Relaxed structures from a DFT study of Al(CH3)ClI adsorbed on Al-terminated γ-TiAl(110)

They can include metastable forms and reference structures, such as a clean host or a free molecule. Learned potentials proposed many of the starting structures, and made any amorphous part.

A slab (Al49CClH3ITi36), relaxed in rev-vdW-DF2 with the first 48 atoms held:
91
Lattice="12.1905 0 0 -4.0635 11.2331 0 0 0 25" pbc="T T F"
Al 0 1.404 6
Al 4.064 1.404 6
Al 8.127 1.404 6
Al 0 4.212 6
Al 4.064 4.212 6
Al 8.127 4.212 6
Al 0 7.021 6
Al 4.064 7.021 6
Al 8.127 7.021 6
Al 0 9.829 6
Al 4.064 9.829 6
Al 8.127 9.829 6
Ti 2.032 0 7.404
Ti 6.095 0 7.404
Ti 10.159 0 7.404
Ti 2.032 2.808 7.404
Ti 6.095 2.808 7.404
Ti 10.159 2.808 7.404
Ti -2.032 5.617 7.404
Ti 2.032 5.617 7.404
Ti 6.095 5.617 7.404
Ti -2.032 8.425 7.404
Ti 2.032 8.425 7.404
Ti 6.095 8.425 7.404
Al 0 1.404 8.808
Al 4.064 1.404 8.808
Al 8.127 1.404 8.808
Al 0 4.212 8.808
Al 4.064 4.212 8.808
Al 8.127 4.212 8.808
Al 0 7.021 8.808
Al 4.064 7.021 8.808
Al 8.127 7.021 8.808
Al 0 9.829 8.808
Al 4.064 9.829 8.808
Al 8.127 9.829 8.808
Ti 2.032 0 10.212
Ti 6.095 0 10.212
Ti 10.159 0 10.212
Ti 2.032 2.808 10.212
Ti 6.095 2.808 10.212
Ti 10.159 2.808 10.212
Ti -2.032 5.617 10.212
Ti 2.032 5.617 10.212
Ti 6.095 5.617 10.212
Ti -2.032 8.425 10.212
Ti 2.032 8.425 10.212
Ti 6.095 8.425 10.212
Al -0.001 1.402 11.636
Al 4.066 1.422 11.63
Al 8.125 1.392 11.639
Al -0.005 4.204 11.63
Al 4.071 4.226 11.628
Al 8.126 4.208 11.629
Al -0.009 7.006 11.617
Al 4.076 7.037 11.643
Al 8.13 7.025 11.635
Al -0.007 9.837 11.615
Al 4.063 9.816 11.643
Al 8.127 9.832 11.631
Ti 2.058 0.014 13.029
Ti 6.06 0 13.032
Ti 2.046 2.821 13.041
Ti 6.09 2.824 13.042
Ti 10.151 2.783 13.046
Ti 1.999 5.627 13.028
Ti 10.146 5.6 13.045
Ti -2 8.417 13.01
Ti 1.947 8.426 13.035
Ti 6.144 5.646 13.054
Ti 6.151 8.431 13.123
Ti 6.092 11.214 13.064
Al 3.977 9.84 14.328
Al 8.223 9.859 14.339
Al 0.024 1.404 14.357
Al 4.064 1.414 14.363
Al 8.104 1.386 14.363
Al 0.003 4.203 14.363
Al 4.068 4.196 14.43
Al 8.125 4.188 14.36
Al -0.026 7.005 14.378
Al 4.002 7.092 14.417
Al -0.02 9.833 14.366
Al 8.253 7.003 14.51
Al 6.166 8.513 15.787
I 4.008 5.645 16.836
Cl 7.908 7.168 16.823
H 4.514 9.837 17.326
C 5.489 9.34 17.447
H 6.21 10.102 17.788
H 5.392 8.586 18.243

A slab (Al49CClH3ITi36), relaxed in rev-vdW-DF2 with the first 48 atoms held:
91
Lattice="12.1905 0 0 -4.0635 11.2331 0 0 0 25" pbc="T T F"
Al 0 1.404 6
Al 4.064 1.404 6
Al 8.127 1.404 6
Al 0 4.212 6
Al 4.064 4.212 6
Al 8.127 4.212 6
Al 0 7.021 6
Al 4.064 7.021 6
Al 8.127 7.021 6
Al 0 9.829 6
Al 4.064 9.829 6
Al 8.127 9.829 6
Ti 2.032 0 7.404
Ti 6.095 0 7.404
Ti 10.159 0 7.404
Ti 2.032 2.808 7.404
Ti 6.095 2.808 7.404
Ti 10.159 2.808 7.404
Ti -2.032 5.617 7.404
Ti 2.032 5.617 7.404
Ti 6.095 5.617 7.404
Ti -2.032 8.425 7.404
Ti 2.032 8.425 7.404
Ti 6.095 8.425 7.404
Al 0 1.404 8.808
Al 4.064 1.404 8.808
Al 8.127 1.404 8.808
Al 0 4.212 8.808
Al 4.064 4.212 8.808
Al 8.127 4.212 8.808
Al 0 7.021 8.808
Al 4.064 7.021 8.808
Al 8.127 7.021 8.808
Al 0 9.829 8.808
Al 4.064 9.829 8.808
Al 8.127 9.829 8.808
Ti 2.032 0 10.212
Ti 6.095 0 10.212
Ti 10.159 0 10.212
Ti 2.032 2.808 10.212
Ti 6.095 2.808 10.212
Ti 10.159 2.808 10.212
Ti -2.032 5.617 10.212
Ti 2.032 5.617 10.212
Ti 6.095 5.617 10.212
Ti -2.032 8.425 10.212
Ti 2.032 8.425 10.212
Ti 6.095 8.425 10.212
Al -0.003 1.387 11.63
Al 4.065 1.406 11.636
Al 8.129 1.417 11.639
Al 0.007 4.204 11.615
Al 4.063 4.209 11.632
Al 8.128 4.226 11.643
Al 0.01 7.035 11.617
Al 4.061 7.017 11.635
Al 8.115 7.004 11.643
Al 0.005 9.837 11.63
Al 4.064 9.834 11.629
Al 8.12 9.815 11.628
Ti 6.102 0.026 13.046
Ti 2.005 2.795 13.029
Ti 10.195 2.808 13.032
Ti -1.948 5.616 13.035
Ti 2 5.625 13.01
Ti -1.999 8.415 13.028
Ti 2.045 8.442 13.046
Ti -2.046 11.221 13.041
Ti 6.1 11.218 13.042
Ti 6.098 2.827 13.063
Ti 6.04 5.61 13.123
Ti 6.047 8.396 13.054
Al 3.967 4.182 14.339
Al 8.214 4.2 14.328
Al 0 1.395 14.363
Al 4.039 1.405 14.358
Al 8.15 1.422 14.363
Al 0.02 4.209 14.367
Al 8.188 6.949 14.418
Al 0.026 7.037 14.378
Al -0.004 9.839 14.363
Al 8.122 9.846 14.43
Al 4.066 9.853 14.36
Al 3.938 7.038 14.51
Al 6.024 5.525 15.787
Cl 4.284 6.876 16.822
I 8.184 8.4 16.835
H 7.658 4.179 17.327
C 6.695 4.699 17.45
H 5.959 3.958 17.805
H 6.815 5.459 18.236

A slab (Al49CClH3ITi36), relaxed in rev-vdW-DF2 with the first 48 atoms held:
91
Lattice="12.1905 0 0 -4.0635 11.2331 0 0 0 25" pbc="T T F"
Al 0 1.404 6
Al 4.064 1.404 6
Al 8.127 1.404 6
Al 0 4.212 6
Al 4.064 4.212 6
Al 8.127 4.212 6
Al 0 7.021 6
Al 4.064 7.021 6
Al 8.127 7.021 6
Al 0 9.829 6
Al 4.064 9.829 6
Al 8.127 9.829 6
Ti 2.032 0 7.404
Ti 6.095 0 7.404
Ti 10.159 0 7.404
Ti 2.032 2.808 7.404
Ti 6.095 2.808 7.404
Ti 10.159 2.808 7.404
Ti -2.032 5.617 7.404
Ti 2.032 5.617 7.404
Ti 6.095 5.617 7.404
Ti -2.032 8.425 7.404
Ti 2.032 8.425 7.404
Ti 6.095 8.425 7.404
Al 0 1.404 8.808
Al 4.064 1.404 8.808
Al 8.127 1.404 8.808
Al 0 4.212 8.808
Al 4.064 4.212 8.808
Al 8.127 4.212 8.808
Al 0 7.021 8.808
Al 4.064 7.021 8.808
Al 8.127 7.021 8.808
Al 0 9.829 8.808
Al 4.064 9.829 8.808
Al 8.127 9.829 8.808
Ti 2.032 0 10.212
Ti 6.095 0 10.212
Ti 10.159 0 10.212
Ti 2.032 2.808 10.212
Ti 6.095 2.808 10.212
Ti 10.159 2.808 10.212
Ti -2.032 5.617 10.212
Ti 2.032 5.617 10.212
Ti 6.095 5.617 10.212
Ti -2.032 8.425 10.212
Ti 2.032 8.425 10.212
Ti 6.095 8.425 10.212
Al 0 1.391 11.63
Al 0.001 4.215 11.622
Al 4.069 4.205 11.636
Al 8.122 4.206 11.638
Al 0.001 7.028 11.629
Al 4.062 7.018 11.634
Al 8.127 7.019 11.635
Al 0.004 9.835 11.631
Al 4.06 9.83 11.627
Al 8.125 9.828 11.636
Al 4.075 1.415 11.654
Al 8.117 1.416 11.65
Ti 10.14 0 13.049
Ti 1.994 2.799 13.032
Ti 10.198 2.803 13.03
Ti -2.012 5.622 13.038
Ti 2.013 5.619 13.037
Ti 6.096 5.609 13.039
Ti -2.032 8.429 13.04
Ti 2.035 8.438 13.037
Ti 6.09 8.416 13.044
Ti 2.049 0.002 13.062
Ti 6.1 0.019 13.071
Ti 6.097 2.808 13.168
Al 4.012 4.231 14.328
Al 8.184 4.232 14.338
Al -0.005 1.391 14.384
Al 0 4.212 14.37
Al 0.003 7.028 14.357
Al 4.052 7.011 14.357
Al 8.136 7.018 14.359
Al 0.003 9.816 14.352
Al 4.062 9.814 14.358
Al 8.121 9.83 14.363
Al 3.98 1.401 14.525
Al 8.203 1.409 14.528
Al 6.081 2.814 15.952
Cl 4.283 1.467 16.841
I 8.126 1.181 17.232
H 5.351 4.967 17.189
C 6.145 4.218 17.344
H 7.108 4.755 17.331
H 6.017 3.776 18.344

A slab (Al49CClH3ITi36), relaxed in rev-vdW-DF2 with the first 48 atoms held:
91
Lattice="12.1905 0 0 -4.0635 11.2331 0 0 0 25" pbc="T T F"
Al 0 1.404 6
Al 4.064 1.404 6
Al 8.127 1.404 6
Al 0 4.212 6
Al 4.064 4.212 6
Al 8.127 4.212 6
Al 0 7.021 6
Al 4.064 7.021 6
Al 8.127 7.021 6
Al 0 9.829 6
Al 4.064 9.829 6
Al 8.127 9.829 6
Ti 2.032 0 7.404
Ti 6.095 0 7.404
Ti 10.159 0 7.404
Ti 2.032 2.808 7.404
Ti 6.095 2.808 7.404
Ti 10.159 2.808 7.404
Ti -2.032 5.617 7.404
Ti 2.032 5.617 7.404
Ti 6.095 5.617 7.404
Ti -2.032 8.425 7.404
Ti 2.032 8.425 7.404
Ti 6.095 8.425 7.404
Al 0 1.404 8.808
Al 4.064 1.404 8.808
Al 8.127 1.404 8.808
Al 0 4.212 8.808
Al 4.064 4.212 8.808
Al 8.127 4.212 8.808
Al 0 7.021 8.808
Al 4.064 7.021 8.808
Al 8.127 7.021 8.808
Al 0 9.829 8.808
Al 4.064 9.829 8.808
Al 8.127 9.829 8.808
Ti 2.032 0 10.212
Ti 6.095 0 10.212
Ti 10.159 0 10.212
Ti 2.032 2.808 10.212
Ti 6.095 2.808 10.212
Ti 10.159 2.808 10.212
Ti -2.032 5.617 10.212
Ti 2.032 5.617 10.212
Ti 6.095 5.617 10.212
Ti -2.032 8.425 10.212
Ti 2.032 8.425 10.212
Ti 6.095 8.425 10.212
Al 0.001 1.403 11.634
Al 4.065 1.412 11.629
Al 8.125 1.4 11.634
Al -0.002 4.212 11.636
Al 4.069 4.216 11.628
Al 8.124 4.215 11.631
Al -0.002 7.008 11.629
Al -0.001 9.832 11.622
Al 4.068 9.822 11.638
Al 8.122 9.822 11.636
Al 4.076 7.033 11.651
Al 8.118 7.031 11.653
Ti 2.052 0.004 13.037
Ti 6.074 0.003 13.037
Ti 2.035 2.814 13.041
Ti 6.094 2.822 13.037
Ti 10.157 2.797 13.043
Ti -1.995 8.417 13.032
Ti 1.991 8.419 13.03
Ti 6.094 11.227 13.039
Ti 2.045 5.619 13.051
Ti 6.101 5.636 13.071
Ti 10.137 5.616 13.059
Ti 6.098 8.425 13.168
Al 4.007 9.848 14.338
Al 8.18 9.849 14.328
Al 0.012 1.401 14.357
Al 4.065 1.412 14.359
Al 8.115 1.395 14.357
Al -0.001 4.213 14.363
Al 4.067 4.204 14.354
Al 8.126 4.194 14.356
Al -0.001 7.008 14.384
Al 0 9.828 14.37
Al 3.989 7.027 14.526
Al 8.212 7.016 14.527
Al 6.111 8.43 15.953
Cl 7.914 7.089 16.843
I 4.07 6.788 17.229
H 6.832 10.584 17.191
C 6.042 9.831 17.347
H 5.076 10.363 17.337
H 6.175 9.386 18.345
